Relaxed structures from a DFT study of the aqueous equilibrium [Bi(H2O)8]³⁺ + NH2OH ⇌ [Bi(NH2OH)(H2O)7]³⁺ + H2O; ligand, in any protonation state: hydroxylamine

They can include metastable forms and fragments. Learned potentials proposed many of the starting structures.

A dissolved species (1 Bi, 17 H, 1 N and 8 O atoms, charge +3, singlet), relaxed in B3LYP-D4 in a continuum of water:
27
pbc="F F F"
Bi 0.114 0.171 -0.199
N -1.146 -2.533 0.968
O -0.585 -2.026 -0.198
H -0.587 -2.25 1.796
H -2.108 -2.186 1.105
O 0.772 -0.88 -2.374
O 0.606 2.329 1.212
O 2.552 -0.435 -0.072
O -1.807 0.806 -1.699
O 0.609 -0.665 2.181
O 0.979 2.085 -1.767
O -2.008 0.274 1.217
H -1.172 -3.562 0.919
H 0.209 -0.572 -3.105
H 0.649 -1.845 -2.346
H 0.169 2.319 2.08
H 0.28 3.134 0.776
H 3.026 0.061 0.616
H 3.012 -0.232 -0.904
H -1.508 1.037 -2.595
H -2.444 0.081 -1.818
H 1.55 -0.837 2.348
H 0.32 -0.066 2.89
H 1.71 2.569 -1.35
H 1.349 1.736 -2.595
H -1.858 0.645 2.103
H -2.685 0.84 0.811

A dissolved species (1 Bi, 15 H, 1 N and 7 O atoms, charge +3, singlet), relaxed in B3LYP-D4 in a continuum of water:
24
pbc="F F F"
Bi -0.368 -0.089 0.4
N 0.928 0.579 -2.385
O 1.273 0.46 -1.042
H 0.365 -0.236 -2.695
H 0.371 1.433 -2.555
O 1.632 0.145 1.773
O -1.611 1.435 -1.233
O -0.992 -1.395 -1.736
O -0.388 2.216 1.327
O -1.124 -0.628 2.858
O 0.598 -2.383 0.533
H 0.017 2.279 2.209
H -1.911 -1.275 -2.031
H -1.938 2.245 -0.808
H 2.292 -0.549 1.601
H 0.979 -2.584 1.405
H -1.772 -1.351 2.901
H -0.87 -2.355 -1.638
H 1.79 0.627 -2.948
H -0.386 -0.916 3.421
H -2.39 1.026 -1.647
H 2.094 0.989 1.621
H 1.317 -2.532 -0.106
H 0.092 2.857 0.774

A dissolved species (1 Bi, 19 H, 1 N and 9 O atoms, charge +3, singlet), relaxed in B3LYP-D4 in a continuum of water:
30
pbc="F F F"
Bi -0.191 -0.187 0.01
N 2.175 0.735 -0.428
O 2.443 1.854 0.393
H 2.25 1.021 -1.411
H 2.885 0.015 -0.247
O -0.38 0.795 -2.322
O -2.686 0.683 -0.229
O -0.299 2.353 0.239
O 1.008 -2.159 1.035
O -1.746 -0.891 1.954
O 1.015 -1.643 -1.755
O 0.951 0.43 2.251
O -1.627 -2.162 -0.763
H 3.334 2.189 0.183
H -0.662 0.134 -2.976
H -1.064 1.486 -2.347
H -2.719 1.63 -0.444
H -3.14 0.244 -0.966
H -0.818 2.615 1.017
H 0.614 2.651 0.425
H 1.173 -1.963 1.973
H 0.458 -2.96 1.026
H -1.423 -0.712 2.852
H -2.552 -0.356 1.855
H 1.715 -2.191 -1.363
H 1.424 -1.2 -2.516
H 0.329 0.859 2.862
H 1.621 1.112 2.048
H -1.502 -2.349 -1.708
H -2.582 -2.033 -0.645

A dissolved species (1 Bi, 13 H, 1 N and 6 O atoms, charge +3, singlet), relaxed in B3LYP-D4 in a continuum of water:
21
pbc="F F F"
Bi 0.003 0.482 -0.874
N -0.477 -1.099 1.753
O 0.523 -0.432 1.055
H -1.216 -0.447 2.067
H -0.922 -1.827 1.163
O 0.105 2.644 0.353
O -2.094 0.871 0.416
O 2.374 1.065 -0.686
O 1.278 -1.43 -1.841
O -1.4 -1.594 -0.899
H -2.342 -1.47 -1.106
H 1.783 -1.923 -1.17
H 2.967 0.294 -0.66
H 0.433 2.54 1.264
H -2.222 1.815 0.609
H -0.05 -1.547 2.578
H -1.063 -2.242 -1.542
H 0.705 3.285 -0.065
H -2.914 0.568 -0.011
H 1.934 -1.149 -2.503
H 2.594 1.596 0.1

A dissolved species with 12 outer waters (1 Bi, 41 H, 1 N and 20 O atoms, charge +3, singlet), relaxed in B3LYP-D4 in a continuum of water:
63
pbc="F F F"
Bi -0.133 0.664 0.108
N -0.871 -2.146 1.469
O -0.728 -1.501 0.249
H -0.259 -1.717 2.188
H -1.864 -2.081 1.773
O 0.054 -0.448 -2.236
O -0.207 3.122 1.191
O 2.177 -0.353 -0.137
O -2.266 1.232 -1.175
O 0.657 0.063 2.392
O 1.03 2.396 -1.691
O -2.107 0.923 1.642
H -0.623 -3.14 1.325
H -0.37 0.165 -2.872
H -0.461 -1.293 -2.288
H -1.047 3.476 0.8
H 0.523 3.669 0.824
H 2.778 -0.192 0.629
H 2.615 -0.045 -0.964
H -1.982 1.48 -2.089
H -2.791 0.394 -1.262
H 1.643 0.002 2.479
H 0.34 0.751 3.031
H 1.415 3.16 -1.207
H 1.778 1.898 -2.083
H -1.854 1.137 2.559
H -2.703 0.132 1.668
O 3.292 -3.028 2.424
H 4.133 -3.507 2.472
H 2.958 -3.177 1.507
O -0.241 -4.307 -0.369
H 0.684 -3.955 -0.34
H -0.154 -5.268 -0.455
O 3.323 -0.329 2.299
H 4.045 0.124 2.758
H 3.448 -1.306 2.438
O 2.668 0.389 -2.683
H 1.85 -0.126 -2.848
H 3.302 0.147 -3.374
O -3.504 -1.191 -1.326
H -2.827 -1.808 -1.701
H -4.297 -1.297 -1.873
O -3.564 -1.343 1.406
H -3.68 -1.359 0.424
H -4.436 -1.5 1.795
O -1.448 -2.753 -2.301
H -1.051 -3.381 -1.646
H -1.544 -3.248 -3.128
O -0.528 2.096 3.677
H -0.355 2.7 2.916
H -0.312 2.583 4.486
O 1.887 4.459 -0.058
H 2.77 4.408 0.342
H 1.781 5.385 -0.328
O 2.226 -3.123 -0.138
H 2.879 -3.389 -0.803
H 2.156 -2.141 -0.22
O -2.608 3.712 0.052
H -2.614 4.375 -0.654
H -2.643 2.844 -0.411
O -0.962 1.866 -3.449
H -0.231 2.319 -2.968
H -1.15 2.382 -4.246

A dissolved species with 12 outer waters (1 Bi, 39 H, 1 N and 19 O atoms, charge +3, singlet), relaxed in B3LYP-D4 in a continuum of water:
60
pbc="F F F"
Bi -1.027 0.382 0.394
N -0.367 0.821 -2.703
O 0.208 0.909 -1.438
H -1.081 0.066 -2.711
H -0.835 1.723 -2.921
O 1.133 0.685 1.562
O -3.198 1.677 -0.169
O -2.176 -0.873 -1.417
O -0.714 2.966 0.593
O -2.064 -0.829 2.476
O 0.037 -1.78 0.271
H -1.266 3.374 1.28
H -3.156 -0.743 -1.435
H -2.93 2.267 -0.908
H 1.858 0.059 1.291
H 0.469 -2.093 1.122
H -2.801 -0.309 2.834
H -2.009 -1.849 -1.44
H 0.394 0.603 -3.376
H -1.329 -0.747 3.141
H -3.884 1.079 -0.539
H 1.504 1.597 1.449
H 0.769 -1.745 -0.411
H 0.222 3.212 0.8
O 0.199 -0.541 3.895
H 0.607 0.098 3.273
H 0.342 -0.201 4.81
O -4.824 -0.264 -1.3
H -5.32 -0.087 -2.115
H -5.411 -0.806 -0.749
O 0.959 -4.093 -2.694
H 0.088 -4.023 -2.24
H 1.316 -4.954 -2.429
O -1.382 -3.488 -1.286
H -0.892 -3.107 -0.521
H -1.978 -4.159 -0.92
O 0.537 0.284 6.495
H 0.157 1.155 6.694
H 1.467 0.358 6.763
O 1.334 -2.595 2.449
H 0.988 -1.962 3.12
H 2.154 -2.176 2.118
O 1.95 3.183 0.953
H 2.541 3.799 1.411
H 2.316 3.03 0.046
O 2.271 0.132 -3.474
H 2.669 0.899 -3.016
H 2.816 -0.02 -4.261
O 3.104 -1.06 0.89
H 2.905 -1.397 -0.015
H 4.02 -0.745 0.87
O 2.036 -1.861 -1.516
H 2.111 -1.18 -2.224
H 1.778 -2.701 -1.969
O -1.743 3.205 -1.998
H -1.964 4.083 -2.343
H -1.248 3.358 -1.164
O 2.464 2.375 -1.596
H 2.278 3.121 -2.188
H 1.601 1.89 -1.515

A dissolved species with 12 outer waters (1 Bi, 43 H, 1 N and 21 O atoms, charge +3, singlet), relaxed in B3LYP-D4 in a continuum of water:
66
pbc="F F F"
Bi -0.084 0.1 0.056
N 2.337 0.886 -0.137
O 2.612 2.026 0.648
H 2.548 1.097 -1.12
H 2.952 0.12 0.159
O -0.287 0.866 -2.341
O -2.574 1.257 -0.24
O 0.013 2.81 0.044
O 1.074 -1.697 1.318
O -1.895 -0.589 1.889
O 1.273 -1.378 -1.504
O 0.673 1.082 2.407
O -1.474 -1.818 -0.873
H 3.587 2.242 0.545
H -0.771 0.157 -2.839
H -0.825 1.691 -2.407
H -2.545 1.928 -0.953
H -3.208 0.571 -0.516
H -0.389 3.094 0.901
H 0.97 2.967 0.167
H 1.111 -1.534 2.299
H 0.544 -2.529 1.207
H -1.685 -1.283 2.559
H -2.282 0.179 2.356
H 2.046 -1.819 -1.076
H 1.647 -0.894 -2.276
H 0.082 1.848 2.611
H 1.527 1.5 2.175
H -1.421 -1.777 -1.86
H -2.428 -1.679 -0.639
O -0.965 3.244 2.564
H -0.92 4.025 3.134
H -1.886 2.884 2.62
O -1.678 3.17 -2.024
H -1.807 3.958 -2.571
H -1.012 3.391 -1.334
O -1.34 -1.317 -3.543
H -0.606 -1.586 -4.157
H -2.153 -1.31 -4.071
O 0.983 -1.181 3.964
H 0.764 -0.272 3.667
H 0.129 -1.656 4.022
O 2.032 0.213 -3.636
H 2.823 0.772 -3.664
H 1.3 0.77 -3.289
O -1.296 -2.757 3.436
H -2.028 -3.187 3.904
H -1.133 -3.294 2.629
O 3.311 -2.531 -0.04
H 2.699 -2.242 0.673
H 4.096 -1.97 0.053
O -3.897 -1.23 0.14
H -4.549 -1.916 0.347
H -3.358 -1.094 0.955
O -3.21 1.835 2.339
H -3.161 1.747 1.356
H -4.139 2 2.561
O 5.184 2.589 0.388
H 5.758 1.877 0.717
H 5.462 2.723 -0.533
O 0.812 -1.796 -5.114
H 1.262 -2.638 -4.943
H 1.38 -1.111 -4.694
O -0.634 -3.73 0.898
H -0.35 -4.587 0.546
H -1.004 -3.22 0.138
